Relaxed point defects in TbSrF5 (P21/c)

Each is one defect in a periodic cell, named by the atoms that it adds and removes. Nearby atoms may have rearranged, and its site needn't be the most stable one. Unless it was free, the lattice is the bulk crystal's, which may come from another functional.

One F vacancy (F39Sr8Tb8, charge -1), loosely relaxed in r2SCAN:
55
Lattice="7.9227 -5.8495 -0.1268 -7.9227 -5.8495 0.1268 0.2031 -5.8495 -8.2241" pbc="T T T"
F 1.044 -12.661 -8.148
F 1.051 -6.768 -8.08
F 2.957 -14.697 -7.518
F 3.013 -8.838 -7.497
Tb 1.288 -10.489 -7.242
Tb -6.613 -10.401 -7.224
Sr 5.223 -10.292 -7.199
F -1.873 -12.786 -7.076
F 3.26 -11.702 -7.138
Sr -2.613 -10.342 -7.055
F -4.688 -11.651 -6.984
F -1.818 -6.887 -7.049
F -0.212 -14.694 -6.689
F -0.204 -8.84 -6.672
F 0.519 -5.91 -5.652
F 2.224 -9.741 -5.302
F -2.932 -8.729 -5.255
F 5.007 -8.738 -5.348
Sr 3.012 -7.384 -5.258
Sr 2.952 -13.214 -5.238
F -5.809 -9.798 -5.151
Tb -0.939 -13.266 -5.01
Tb -1.016 -7.465 -4.985
F -2.646 -5.859 -4.872
F -2.685 -11.759 -4.841
F -0.804 -9.586 -4.167
F -0.723 -3.836 -4.242
F 0.959 -7.86 -4.01
F 0.959 -13.717 -3.921
F 2.868 -5.787 -3.383
F 2.96 -11.647 -3.347
Tb 1.198 -10.134 -3.34
Tb 1.206 -4.205 -3.207
F 6.022 -7.734 -3.069
Sr -2.788 -10.153 -2.965
F 3.125 -8.811 -2.993
Sr -2.775 -4.285 -2.983
F -2.009 -7.664 -2.949
F -4.799 -8.813 -2.831
F -0.319 -5.799 -2.612
F -0.379 -11.595 -2.533
F 0.323 -8.745 -1.574
F 0.398 -2.844 -1.539
F 4.887 -5.885 -1.252
F 1.961 -10.694 -1.204
Sr 2.875 -7.246 -1.151
F 1.982 -4.858 -1.167
F -3.029 -5.853 -1.106
Sr -5.032 -7.225 -0.997
Tb 6.81 -7.135 -1.004
Tb -1.12 -7.14 -0.897
F -2.76 -8.74 -0.764
F -2.75 -2.879 -0.725
F -0.827 -4.946 -0.154
F -0.863 -10.796 -0.089

One Sr vacancy (F40Sr7Tb8, charge -2), loosely relaxed in r2SCAN:
55
Lattice="7.9227 -5.8495 -0.1268 -7.9227 -5.8495 0.1268 0.2031 -5.8495 -8.2241" pbc="T T T"
F 1.057 -6.724 -8.206
F 1.041 -12.576 -8.111
F 2.986 -8.843 -7.478
F 2.701 -14.5 -7.423
Tb 1.243 -10.404 -7.343
Tb -6.535 -10.436 -7.19
Sr 5.255 -10.273 -7.233
F -1.847 -12.972 -7.073
F 3.236 -11.636 -7.095
F -1.874 -6.826 -7.069
F -4.751 -11.739 -6.964
F -0.008 -8.651 -6.768
F -0.163 -14.773 -6.613
F 0.551 -11.838 -5.671
F 0.47 -5.932 -5.681
Sr 2.975 -13.248 -5.266
F 2.103 -9.823 -5.28
F 4.983 -8.822 -5.307
Sr 3.01 -7.379 -5.254
F -5.778 -9.854 -5.089
F -2.963 -8.691 -5.14
Tb -1.043 -7.553 -5.073
Tb -1.016 -13.355 -5.032
F -2.633 -5.9 -4.794
F -2.723 -11.971 -4.69
F -0.702 -9.762 -4.363
F -0.733 -3.859 -4.217
F 0.942 -13.717 -3.971
F 0.926 -7.87 -4.024
F 2.807 -11.638 -3.384
F 2.823 -5.814 -3.339
Tb 1.203 -10.032 -3.22
Tb 1.211 -4.198 -3.188
Sr -2.797 -10.148 -3.106
F 6.132 -7.781 -3.06
F 3.12 -8.768 -3.013
F -1.753 -7.843 -2.954
Sr -2.76 -4.246 -2.901
F -4.806 -8.779 -2.811
F -0.322 -11.579 -2.559
F -0.257 -5.776 -2.561
F 0.452 -8.667 -1.539
F 0.388 -2.878 -1.508
F -2.978 -6.014 -1.363
F 4.911 -5.811 -1.298
F 2.072 -10.604 -1.177
Sr 2.922 -7.238 -1.097
F 2.034 -4.796 -1.139
Tb 6.787 -7.136 -0.995
F 5.062 -8.566 -0.948
Sr -4.975 -7.187 -0.937
Tb -1.117 -7.102 -0.876
F -2.774 -8.754 -0.8
F -0.818 -10.765 -0.109
F -0.871 -4.943 -0.133

One Sr vacancy (F40Sr7Tb8, charge -1, atomic moments summing to 0.9 μB), relaxed in r2SCAN:
55
Lattice="7.9227 -5.8495 -0.1268 -7.9227 -5.8495 0.1268 0.2031 -5.8495 -8.2241" pbc="T T T"
F 1.089 -6.724 -8.22
F 1.008 -12.56 -8.112
F 3.009 -8.831 -7.47
F 2.635 -14.427 -7.442
Tb 1.311 -10.377 -7.293
Tb -6.549 -10.434 -7.189
Sr 5.257 -10.297 -7.226
F -1.845 -12.969 -7.079
F 3.232 -11.647 -7.085
F -1.896 -6.878 -7.102
F -4.748 -11.713 -6.951
F 0.007 -8.652 -6.806
F -0.172 -14.742 -6.634
F 0.599 -11.852 -5.662
F 0.451 -5.94 -5.703
F 2.132 -9.807 -5.261
F 4.996 -8.809 -5.324
Sr 2.977 -13.246 -5.227
F -2.973 -8.716 -5.157
Sr 3.006 -7.378 -5.246
F -5.818 -9.827 -5.097
Tb -1.045 -7.584 -5.104
Tb -0.989 -13.361 -5.027
F -2.63 -5.923 -4.837
F -2.703 -11.969 -4.725
F -0.692 -9.774 -4.378
F -0.737 -3.832 -4.206
F 0.914 -7.864 -4.017
F 0.936 -13.697 -3.91
F 2.848 -11.61 -3.373
F 2.836 -5.793 -3.342
Tb 1.206 -10.028 -3.211
Tb 1.205 -4.192 -3.173
Sr -2.797 -10.155 -3.11
F 6.033 -7.726 -3.055
F 3.119 -8.753 -3.002
F -1.779 -7.843 -2.981
Sr -2.801 -4.288 -2.982
F -4.807 -8.784 -2.799
F -0.326 -11.577 -2.554
F -0.274 -5.762 -2.521
F 0.436 -8.677 -1.534
F 0.323 -2.923 -1.489
F -2.949 -5.991 -1.352
F 4.92 -5.829 -1.293
F 2.08 -10.586 -1.165
Sr 2.921 -7.202 -1.13
F 2.028 -4.798 -1.119
Tb 6.823 -7.118 -0.991
Sr -4.945 -7.172 -0.939
Tb -1.142 -7.16 -0.916
F -2.802 -2.79 -0.859
F -2.768 -8.767 -0.799
F -0.817 -10.778 -0.089
F -0.848 -5.007 -0.039

One interstitial F atom (F41Sr8Tb8, charge -1), loosely relaxed in r2SCAN:
57
Lattice="7.9227 -5.8495 -0.1268 -7.9227 -5.8495 0.1268 0.2031 -5.8495 -8.2241" pbc="T T T"
F -0.623 -16.793 -8.094
F 0.877 -8.177 -8.035
Tb -6.534 -10.308 -7.324
Tb 1.273 -10.328 -7.312
F 3.013 -14.505 -7.223
F 3.2 -8.912 -7.227
F -4.777 -11.746 -7.074
F 3.192 -11.644 -7.093
Sr 5.269 -10.405 -7.092
Sr -2.72 -10.317 -7.07
F -1.866 -12.763 -7.036
F -1.767 -7.083 -7.027
F -0.052 -14.522 -6.808
F -0.541 -9.29 -6.323
F 0.648 -6.23 -5.868
F 0.551 -11.927 -5.808
F 5.046 -8.735 -5.342
Sr 3.022 -13.178 -5.163
F -5.82 -10.016 -5.175
F 1.925 -9.827 -5.175
Sr 2.98 -7.395 -5.181
F -2.932 -8.793 -5.111
Tb -1.021 -13.302 -4.961
F -2.718 -11.701 -4.898
Tb -0.985 -7.58 -4.918
F -2.657 -5.951 -4.815
F -0.71 -3.921 -4.515
F 0.96 -13.784 -4.021
F -0.704 -9.617 -3.918
F 0.966 -7.83 -3.748
Tb 1.181 -4.249 -3.272
F 2.832 -11.677 -3.226
F 3.237 -8.816 -3.155
F 2.866 -5.816 -3.202
F 5.752 -7.643 -3.11
Tb 1.272 -10.106 -3.018
F -0.456 -11.766 -2.885
Sr -2.803 -10.206 -2.939
F -4.785 -8.805 -2.946
F -1.985 -7.72 -2.859
Sr -2.604 -4.28 -2.89
F -0.382 -5.795 -2.673
F -0.287 -3.144 -2.015
F 0.194 -8.983 -1.318
F 4.967 -5.88 -1.158
F 2.002 -4.267 -1.159
F 2.5 -9.883 -1.066
Sr 3.082 -7.386 -1.122
Tb 6.91 -7.161 -1.067
F -3.038 -5.945 -1.094
Sr -4.925 -7.508 -0.868
F -6.829 -6.023 -0.874
Tb -1.102 -7.163 -0.841
F -2.727 -8.827 -0.675
F -2.726 -2.882 -0.723
F 0.977 -6.615 -0.276
F -0.87 -4.987 -0.124

One interstitial Sr atom (F40Sr9Tb8, charge +2), loosely relaxed in r2SCAN:
57
Lattice="7.9227 -5.8495 -0.1268 -7.9227 -5.8495 0.1268 0.2031 -5.8495 -8.2241" pbc="T T T"
F 1.036 -13.018 -7.863
F 2.785 -9.09 -7.909
Tb 1.292 -16.074 -7.37
Tb 1.37 -10.864 -7.347
Sr 5.262 -10.328 -7.229
F -4.795 -8.916 -7.196
F 3.337 -11.886 -7.124
Sr -2.552 -10.199 -7.065
F -1.269 -7.24 -7.096
F -1.583 -12.564 -6.984
F -4.928 -11.854 -6.827
Sr 1.204 -7.776 -6.719
F -0.334 -14.775 -6.604
F -0.25 -9.571 -6.488
F 0.266 -5.732 -5.815
F 2.242 -9.704 -5.45
F 5.134 -8.681 -5.504
F 0.814 -11.852 -5.414
F -2.857 -8.623 -5.166
F -5.94 -9.783 -5.092
Sr -4.932 -7.455 -4.998
Tb -0.886 -13.296 -4.95
F -2.439 -11.521 -4.855
F -2.741 -5.76 -4.946
Sr 3.557 -7.122 -4.815
Tb -1.146 -7.235 -4.661
F 1.11 -7.676 -4.339
F -0.752 -9.314 -3.958
F -0.781 -3.726 -4.048
F 0.961 -13.699 -3.754
Tb 1.254 -9.984 -3.355
F 2.919 -11.562 -3.348
F 3.03 -5.54 -3.266
F 5.708 -7.562 -3.212
F 3.143 -8.744 -3.074
Tb 1.174 -4.182 -3.104
Sr -2.764 -10.049 -2.866
F -0.435 -5.943 -2.87
Sr -2.818 -4.297 -2.922
F -0.351 -11.575 -2.823
F -4.834 -8.818 -2.77
F -2.383 -7.487 -2.815
F 0.43 -8.462 -1.804
F 0.274 -2.872 -1.389
Tb 6.739 -6.997 -1.27
F 2.088 -10.279 -1.209
F 4.824 -5.859 -1.161
F 1.747 -5.283 -1.229
Sr -4.883 -7.108 -1.138
Sr 2.929 -7.447 -1.046
Tb -1.128 -7.146 -0.866
F -3.002 -5.724 -0.949
F -2.732 -2.819 -0.82
F -2.789 -8.613 -0.616
F -0.681 -5.056 -0.37
F -0.88 -10.655 -0.291
F -7.045 -6.447 -0.243

One interstitial Sr atom (F40Sr9Tb8, charge +1, atomic moments summing to 0.6 μB), loosely relaxed in r2SCAN:
57
Lattice="7.9227 -5.8495 -0.1268 -7.9227 -5.8495 0.1268 0.2031 -5.8495 -8.2241" pbc="T T T"
F 1.013 -12.816 -7.857
F 2.84 -8.977 -7.841
F 3.081 -14.656 -7.373
Tb 1.293 -10.652 -7.342
Tb -6.557 -10.242 -7.289
F 3.3 -11.723 -7.161
Sr 5.399 -10.399 -7.179
F -1.608 -12.563 -6.959
Sr -2.578 -10.198 -7.048
F -1.416 -7.068 -6.974
F -4.83 -11.857 -6.937
F -0.225 -14.738 -6.661
Sr 1.175 -7.712 -6.686
F -0.378 -9.444 -6.114
F 0.266 -5.685 -5.729
F 5.147 -8.66 -5.56
F 0.755 -11.713 -5.39
F 2.251 -9.635 -5.404
Sr 3.054 -13.223 -5.241
F -5.651 -10.05 -5.175
F -2.89 -8.695 -5.109
Tb -0.889 -13.269 -4.935
Sr 3.536 -7.161 -4.872
F -2.768 -5.809 -4.887
F -2.477 -11.519 -4.817
Tb -1.178 -7.343 -4.634
F 1.063 -13.904 -4.234
F 1.04 -7.711 -4.243
F -0.843 -3.778 -4.165
F -0.817 -9.329 -3.624
F 2.899 -11.595 -3.373
Tb 1.25 -10.007 -3.336
Tb 1.161 -4.287 -3.315
F 5.697 -7.604 -3.204
F 3.014 -5.723 -3.165
F 3.139 -8.744 -3.058
F -0.212 -11.78 -2.888
Sr -2.807 -4.29 -2.881
Sr -2.858 -10.117 -2.79
F -4.889 -8.881 -2.82
F -2.443 -7.491 -2.78
F -0.477 -5.968 -2.844
F 0.257 -2.827 -1.924
F 0.534 -8.437 -1.659
F 1.666 -5.098 -1.254
F 2.142 -10.328 -1.231
Sr -4.868 -7.185 -1.162
Tb 6.8 -7.126 -1.202
Sr 2.878 -7.307 -1.081
F 4.87 -5.884 -1.093
F -3.018 -5.75 -0.938
Tb -1.12 -7.119 -0.833
F -2.789 -2.828 -0.787
F -2.72 -8.665 -0.591
F -0.796 -10.683 -0.323
F -6.989 -6.471 -0.271
F -0.785 -4.967 -0.297

One interstitial Tb atom (F40Sr8Tb9, charge +3), loosely relaxed in r2SCAN:
57
Lattice="7.9227 -5.8495 -0.1268 -7.9227 -5.8495 0.1268 0.2031 -5.8495 -8.2241" pbc="T T T"
F 1.16 -12.667 -8.011
F 1.025 -6.753 -8.028
F 2.898 -8.697 -7.723
F 3.085 -14.662 -7.487
Tb -3.332 -13.222 -7.254
Tb 1.302 -10.455 -7.343
Tb -6.582 -10.326 -7.344
Sr -2.579 -9.943 -7.213
F -1.251 -12.644 -7.074
F 3.273 -11.544 -7.053
F -1.913 -7.217 -7.059
F -4.734 -11.614 -7.001
Sr 5.52 -10.657 -6.997
F -0.303 -9.039 -6.569
F -0.179 -14.845 -6.462
F 5.003 -8.625 -5.645
F 0.336 -6.016 -5.552
F 0.744 -11.779 -5.512
Sr 2.986 -13.314 -5.379
F -2.841 -11.901 -5.356
F 2.016 -9.548 -5.351
F -5.836 -10.008 -5.19
F -2.958 -8.876 -5.122
Sr 2.543 -7.217 -5.076
Tb -0.847 -13.257 -4.9
Tb -1.073 -7.66 -4.859
F -2.648 -6.068 -4.773
F -0.743 -9.911 -4.102
F 6.963 -9.443 -4.105
F -6.845 -7.945 -3.828
F 2.924 -11.595 -3.57
F 0.775 -7.849 -3.617
F 2.837 -5.824 -3.271
Tb 1.1 -4.286 -3.27
Tb 1.295 -10.04 -3.242
F 5.928 -7.01 -3.172
Sr -2.902 -10.374 -3.055
F 3.163 -8.734 -3.101
F -4.824 -8.983 -2.867
Sr -2.893 -4.492 -2.871
F -1.951 -7.98 -2.805
F -0.533 -5.815 -2.781
F 0.241 -11.852 -2.444
Sr -5.638 -7.201 -1.566
F 0.291 -2.836 -1.602
F 0.587 -8.879 -1.262
F 2.32 -10.633 -1.231
F 1.813 -4.881 -1.218
Sr 2.968 -7.204 -1.136
F 4.888 -5.794 -1.078
Tb -0.834 -7.168 -1.04
Tb 6.784 -7.082 -1.045
F -2.746 -2.835 -1.027
F -3.115 -6.19 -0.897
F -2.46 -8.72 -0.345
F -0.828 -4.943 -0.321
F -0.805 -10.829 -0.179

One interstitial Tb atom (F40Sr8Tb9, charge +2, atomic moments summing to 0.9 μB), loosely relaxed in r2SCAN:
57
Lattice="7.9227 -5.8495 -0.1268 -7.9227 -5.8495 0.1268 0.2031 -5.8495 -8.2241" pbc="T T T"
F 1.123 -12.656 -8.007
F 1.042 -6.777 -7.997
F 2.925 -8.766 -7.816
F 3.068 -14.638 -7.493
Tb -3.228 -13.222 -7.352
Tb 1.302 -10.446 -7.355
Tb -6.586 -10.337 -7.334
Sr -2.605 -9.974 -7.178
F 3.249 -11.584 -7.066
F -1.18 -12.526 -6.953
F -4.689 -11.554 -7.038
Sr 5.463 -10.648 -7.019
F -1.884 -7.2 -7.03
F -0.194 -14.824 -6.487
F -0.295 -9.036 -6.546
F 5.069 -8.629 -5.633
F 0.785 -11.761 -5.453
F 0.377 -5.972 -5.523
Sr 2.98 -13.314 -5.358
F 2.062 -9.567 -5.374
F -2.825 -11.867 -5.282
F -5.826 -9.942 -5.201
Sr 2.667 -7.238 -5.161
F -2.949 -8.851 -5.112
Tb -0.859 -13.244 -4.872
Tb -1.052 -7.626 -4.842
F -2.647 -6.047 -4.781
F -0.756 -9.895 -4.082
F -0.929 -3.603 -3.978
F -6.848 -7.948 -3.805
F 0.822 -7.858 -3.676
F 2.927 -11.593 -3.561
Tb 1.291 -10.04 -3.264
F 2.858 -5.819 -3.311
Tb 1.106 -4.314 -3.291
F 3.169 -8.749 -3.101
F 5.928 -7.051 -3.131
Sr -2.894 -10.357 -2.998
F -4.83 -8.984 -2.862
Sr -2.88 -4.469 -2.889
F -1.986 -7.954 -2.819
F -0.546 -5.831 -2.781
F 0.227 -11.851 -2.428
F 0.311 -2.853 -1.59
Sr -5.622 -7.193 -1.538
F 0.515 -8.884 -1.279
F 2.256 -10.608 -1.24
Sr 2.895 -7.227 -1.17
F 1.806 -4.921 -1.242
F 4.865 -5.871 -1.071
Tb -0.965 -7.173 -0.967
Tb 6.792 -7.12 -1.018
F -3.211 -6.042 -1.001
F -2.755 -2.848 -0.993
F -2.527 -8.939 -0.448
F -0.847 -4.903 -0.317
F -0.812 -10.885 -0.139

F in place of one Sr atom (F41Sr7Tb8, charge -1), loosely relaxed in r2SCAN:
56
Lattice="7.9227 -5.8495 -0.1268 -7.9227 -5.8495 0.1268 0.2031 -5.8495 -8.2241" pbc="T T T"
F 0.898 -12.407 -8.207
F -1.184 -10.973 -7.761
F 2.525 -14.452 -7.418
F 3.003 -8.869 -7.422
Tb -6.594 -10.462 -7.199
Tb 1.354 -10.416 -7.218
Sr 5.25 -10.361 -7.176
F -1.828 -12.737 -7.064
F 3.222 -11.7 -7.096
F -1.837 -6.901 -7.054
F -4.817 -11.773 -6.968
F -0.299 -14.725 -6.696
F 0.175 -8.662 -6.597
F 0.612 -11.888 -5.646
F 0.451 -5.938 -5.634
F 4.998 -8.794 -5.36
F 2.209 -9.888 -5.211
F -2.953 -8.744 -5.165
Sr 2.975 -7.406 -5.236
F -5.792 -9.89 -5.112
Tb -1.042 -7.605 -5.053
Sr -4.93 -7.448 -5.106
Tb -1.012 -13.363 -4.989
F -2.652 -5.947 -4.791
F -2.748 -12.007 -4.71
F -0.691 -9.817 -4.373
F -0.758 -3.884 -4.234
F 0.94 -13.766 -3.981
F 0.901 -7.895 -3.947
F 2.801 -11.689 -3.343
F 2.795 -5.849 -3.314
Sr -2.832 -10.216 -3.151
Tb 1.197 -10.084 -3.2
Tb 1.196 -4.262 -3.233
Sr 5.088 -10.122 -3.071
F 6.059 -7.817 -3.067
F 3.079 -8.789 -2.987
F -1.78 -7.956 -2.94
F -4.821 -8.829 -2.821
F -0.393 -11.611 -2.595
F -0.339 -5.783 -2.47
F 0.366 -2.766 -1.681
F 0.444 -8.735 -1.487
F -2.943 -6.062 -1.389
F 4.847 -5.796 -1.275
F 2.051 -10.646 -1.158
Sr 2.843 -7.235 -1.102
F 1.978 -4.692 -1.117
Tb 6.694 -7.106 -1.024
F 4.952 -8.532 -0.944
Tb -1.156 -7.272 -0.916
Sr -4.993 -7.211 -0.93
F -2.818 -8.751 -0.681
F -0.676 -3.99 -0.525
F -0.867 -10.781 -0.124
F 0.781 -0.917 -0.012

F in place of one Sr atom (F41Sr7Tb8, charge -2, atomic moments summing to 1 μB), loosely relaxed in r2SCAN:
56
Lattice="7.9227 -5.8495 -0.1268 -7.9227 -5.8495 0.1268 0.2031 -5.8495 -8.2241" pbc="T T T"
F 0.942 -12.483 -8.203
F 0.999 -6.801 -8.07
F -1.026 -10.962 -7.799
F 2.577 -14.484 -7.42
F 2.974 -8.873 -7.404
Tb 1.217 -10.412 -7.268
Tb -6.571 -10.483 -7.151
Sr 5.221 -10.33 -7.214
F -2.002 -13.099 -7.081
F 3.181 -11.667 -7.114
F -4.778 -11.784 -6.957
F -1.863 -6.904 -7.044
F -0.239 -14.803 -6.666
F 0.108 -8.664 -6.539
F 0.434 -11.831 -5.682
F 0.443 -5.929 -5.582
F 4.933 -8.882 -5.271
F 2.108 -9.904 -5.223
F -2.934 -8.751 -5.158
Sr 2.951 -7.418 -5.231
Tb -1.077 -13.407 -5.063
F -5.707 -9.983 -5.091
Sr -4.877 -7.43 -5.139
Tb -1.054 -7.571 -5.02
F -2.693 -5.938 -4.79
F -2.782 -12.036 -4.665
F 0.951 -13.827 -4.285
F -0.727 -9.768 -4.29
F -0.768 -3.918 -4.213
F 0.901 -7.883 -3.919
F 2.743 -11.711 -3.349
F 2.77 -5.851 -3.272
Tb 1.17 -10.082 -3.179
Tb 1.205 -4.188 -3.222
Sr -2.824 -10.204 -3.106
F 6.161 -7.852 -3.057
F 3.073 -8.817 -2.971
F -4.787 -8.79 -2.889
F -1.814 -7.845 -2.93
Sr -2.799 -4.273 -2.878
F -0.405 -11.581 -2.542
F -0.338 -5.73 -2.413
F 0.765 -2.358 -1.903
F 0.371 -8.739 -1.484
F -3.003 -6.049 -1.341
F 4.882 -5.846 -1.272
F 2.001 -10.682 -1.139
Sr 2.855 -7.226 -1.099
F 1.977 -4.657 -1.122
F 4.948 -8.535 -0.964
Tb 6.771 -7.172 -1.001
Sr -5.013 -7.241 -0.91
Tb -1.205 -7.216 -0.853
F -2.816 -8.857 -0.821
F -0.478 -3.655 -0.738
F -0.848 -10.834 -0.072

Sr in place of one F atom (F39Sr9Tb8, charge +1), loosely relaxed in r2SCAN:
56
Lattice="7.9227 -5.8495 -0.1268 -7.9227 -5.8495 0.1268 0.2031 -5.8495 -8.2241" pbc="T T T"
F 1.112 -6.72 -8.184
F -0.814 -10.624 -8.139
Sr -3.375 -10.021 -7.71
F 2.684 -14.466 -7.52
Tb 1.502 -10.287 -7.472
F 3.141 -8.758 -7.451
F 3.24 -11.699 -7.174
Tb -6.71 -10.421 -7.223
Sr 5.21 -10.377 -7.241
F -1.731 -7.052 -7.067
F -0.304 -14.653 -6.891
F -1.926 -12.732 -6.941
F -4.769 -11.636 -6.82
F 0.074 -8.792 -6.442
Sr -1.252 -10.734 -5.838
F 0.614 -6.036 -5.709
F -2.835 -8.87 -5.378
F 2.248 -9.818 -5.29
F 5.036 -8.894 -5.312
Sr 2.927 -13.187 -5.246
F -5.951 -9.704 -5.196
Sr 3.035 -7.463 -5.228
Tb -0.897 -13.674 -4.952
F -2.712 -5.963 -4.968
Tb -0.96 -7.385 -4.932
F -0.616 -4.158 -4.459
F -2.509 -12.084 -4.383
F -0.761 -9.512 -3.917
F 1.001 -7.813 -3.843
F -6.97 -7.946 -3.62
F 2.895 -5.744 -3.469
F 2.948 -11.67 -3.303
Tb 1.304 -10.089 -3.207
Tb 1.272 -4.231 -3.188
Sr -2.751 -4.453 -3.086
F -4.743 -8.757 -2.965
F 3.211 -8.847 -3.025
F 6.438 -8.186 -2.989
F -1.975 -7.547 -2.909
Sr -2.828 -10.105 -2.794
F -0.2 -11.624 -2.433
F -0.303 -5.672 -2.418
F 0.373 -8.776 -1.415
Sr 2.828 -7.152 -1.302
F 4.95 -5.936 -1.273
F 2.418 -4.689 -1.236
F 0.576 -3.04 -1.221
F 2.274 -10.574 -1.06
F 4.994 -8.492 -1.096
Sr -5.022 -7.291 -1.054
F -3.032 -5.883 -1.108
Tb 6.879 -7.173 -1.036
Tb -1.122 -7.143 -0.801
F -2.762 -8.72 -0.73
F -0.904 -10.862 -0.081
F 0.845 -6.494 -0.119

Sr in place of one F atom (F39Sr9Tb8, charge -1), loosely relaxed in r2SCAN:
56
Lattice="7.9227 -5.8495 -0.1268 -7.9227 -5.8495 0.1268 0.2031 -5.8495 -8.2241" pbc="T T T"
F 1.044 -7.002 -7.799
Tb 1.253 -10.315 -7.467
F -4.731 -9.095 -7.506
F 3.145 -8.925 -7.357
Tb -6.537 -10.625 -7.226
Sr 5.333 -10.21 -7.223
F -1.483 -12.905 -7.082
Sr -2.551 -10.406 -7.094
F -4.592 -11.829 -7.006
F 3.177 -11.789 -6.983
F -1.819 -6.782 -7.004
Sr 1.387 -13.555 -6.879
F -0.45 -8.858 -6.878
F -0.338 -15.11 -6.262
F 0.295 -11.678 -5.815
F 0.565 -5.871 -5.464
F -2.876 -8.73 -5.368
F 5.039 -8.686 -5.282
F -5.639 -9.837 -5.198
F 1.99 -9.848 -5.231
Sr 2.95 -7.497 -5.232
Tb -0.971 -7.471 -5.017
F -2.732 -11.711 -4.912
F -2.48 -5.622 -4.887
Tb -1.093 -13.214 -4.75
Sr -4.414 -7.114 -4.667
F -0.744 -9.682 -4.472
F 1.114 -13.634 -4.32
F 0.925 -7.864 -3.927
F -0.76 -3.534 -3.783
F 2.871 -5.821 -3.39
Tb 1.264 -4.203 -3.327
F 3.007 -11.421 -3.203
F -2.346 -7.482 -3.196
Tb 1.108 -9.966 -3.065
Sr -2.729 -10.114 -2.994
F 3.119 -8.786 -2.989
F 5.679 -7.574 -2.952
F -0.415 -11.797 -2.868
F -4.776 -8.775 -2.908
F -0.312 -5.856 -2.861
Sr -2.783 -4.267 -2.792
F -0.739 -9.114 -2.142
F 0.554 -2.613 -1.691
F 1.691 -11.132 -1.22
Sr 2.971 -7.124 -1.239
F 4.959 -5.755 -1.185
F 2.167 -4.54 -1.237
Tb -1.007 -7.131 -1.086
F -3.081 -5.879 -0.992
Sr -4.988 -7.398 -0.893
Tb 6.822 -7.164 -0.949
F -2.852 -8.662 -0.766
F -2.726 -2.829 -0.667
F -0.851 -4.791 -0.48
F -0.764 -10.927 -0.142

Tb in place of one F atom (F39Sr8Tb9, charge +2), loosely relaxed in r2SCAN:
56
Lattice="7.9227 -5.8495 -0.1268 -7.9227 -5.8495 0.1268 0.2031 -5.8495 -8.2241" pbc="T T T"
F 0.949 -12.555 -7.964
F 1.041 -6.771 -7.953
F 2.969 -8.792 -7.391
Tb 1.341 -10.373 -7.322
Sr 5.215 -10.32 -7.259
F 3.194 -11.649 -7.247
F -4.54 -11.436 -7.173
Tb -6.849 -10.402 -7.155
F -1.444 -6.647 -6.986
F -1.962 -12.771 -6.943
F -0.442 -14.694 -6.823
F -0.084 -8.826 -6.531
Sr -2.006 -10.414 -6.399
F 0.121 -11.557 -5.633
Sr 3.039 -13.212 -5.356
Sr 3.009 -7.276 -5.399
F 0.759 -5.91 -5.42
F 2.21 -10.034 -5.254
F -5.81 -9.678 -5.291
F 4.926 -8.821 -5.286
F -2.86 -8.597 -5.196
F -2.727 -5.951 -5.043
Tb -1.099 -13.417 -4.884
Tb -0.904 -7.375 -4.914
F -2.728 -11.871 -4.599
F -0.705 -3.939 -4.424
F -0.868 -9.591 -4.185
F 0.946 -13.65 -4.148
F 1.111 -8 -4.022
F 2.852 -5.695 -3.458
Tb 1.239 -4.132 -3.361
F 2.919 -11.647 -3.287
Tb 1.094 -10.176 -3.342
Sr -2.666 -4.588 -3.21
F -4.781 -8.769 -3
F 5.976 -8.102 -2.918
F -1.967 -7.493 -2.906
F -0.488 -11.773 -2.827
Sr -2.799 -10.118 -2.807
F 3.109 -8.982 -2.631
F -0.134 -5.802 -2.57
F 0.485 -2.681 -1.664
F 0.332 -8.639 -1.647
Sr 2.466 -6.891 -1.371
F 1.685 -10.881 -1.251
F 4.791 -6.053 -1.264
F 2.035 -4.547 -1.193
Sr -5.149 -7.447 -1.044
Tb 6.828 -7.104 -1.021
F -3.119 -5.953 -1.046
F -2.872 -8.704 -0.754
Tb -1.172 -7.17 -0.778
Tb -4.309 -4.055 -0.602
F -0.926 -10.712 -0.448
F -2.584 -2.859 -0.17
F -0.863 -4.912 -0.146

Tb in place of one F atom (F39Sr8Tb9, charge -2, atomic moments summing to 1.7 μB), loosely relaxed in r2SCAN:
56
Lattice="7.9227 -5.8495 -0.1268 -7.9227 -5.8495 0.1268 0.2031 -5.8495 -8.2241" pbc="T T T"
F 1.044 -12.478 -8.052
F 0.976 -6.998 -7.723
Tb 1.305 -10.343 -7.26
F 3.044 -8.825 -7.318
Sr 5.271 -10.304 -7.237
F -4.62 -11.677 -7.109
F 3.211 -11.535 -7.065
Tb -6.683 -10.395 -7.137
F -1.826 -12.742 -7.037
F -1.741 -6.903 -7.045
F -0.36 -14.687 -6.737
Sr -2.338 -10.332 -6.745
F -0.26 -8.878 -6.638
F 0.366 -11.709 -5.707
F 5.031 -8.754 -5.372
Sr 3.053 -13.221 -5.337
F 0.678 -5.921 -5.303
F -5.768 -9.727 -5.168
F 2.016 -9.736 -5.188
Sr 2.975 -7.384 -5.213
F -2.908 -8.663 -5.067
Tb -1.014 -13.32 -4.952
Tb -0.952 -7.437 -4.975
F -2.625 -5.83 -5.025
F -2.719 -11.813 -4.755
F -0.799 -9.616 -4.387
F -0.646 -3.859 -4.328
F 0.995 -13.652 -4.078
F 0.95 -7.841 -3.781
F 2.916 -5.667 -3.412
F 2.989 -11.54 -3.319
Tb 1.27 -4.142 -3.271
Tb 1.097 -10.02 -3.059
F 6.081 -7.928 -3.06
Sr -2.624 -4.445 -3.089
F 3.407 -8.664 -3.021
F -2.012 -7.304 -3.006
Sr -2.696 -10.087 -2.921
F -4.75 -8.754 -2.914
F -0.583 -11.692 -2.819
F -0.116 -5.723 -2.457
F -0.718 -9.135 -1.945
F 0.55 -2.677 -1.637
Sr 2.687 -6.956 -1.269
F 4.916 -5.922 -1.281
F 1.437 -11.343 -1.246
F -2.984 -5.914 -1.079
F 2.1 -4.538 -1.119
Tb 6.874 -7.137 -1.026
Sr -5.046 -7.424 -0.917
Tb -1.061 -7.217 -0.87
F -2.898 -8.68 -0.718
Tb -4.622 -4.081 -0.746
F -2.425 -3.057 -0.719
F -0.877 -10.871 -0.13
F -0.781 -4.916 -0.124
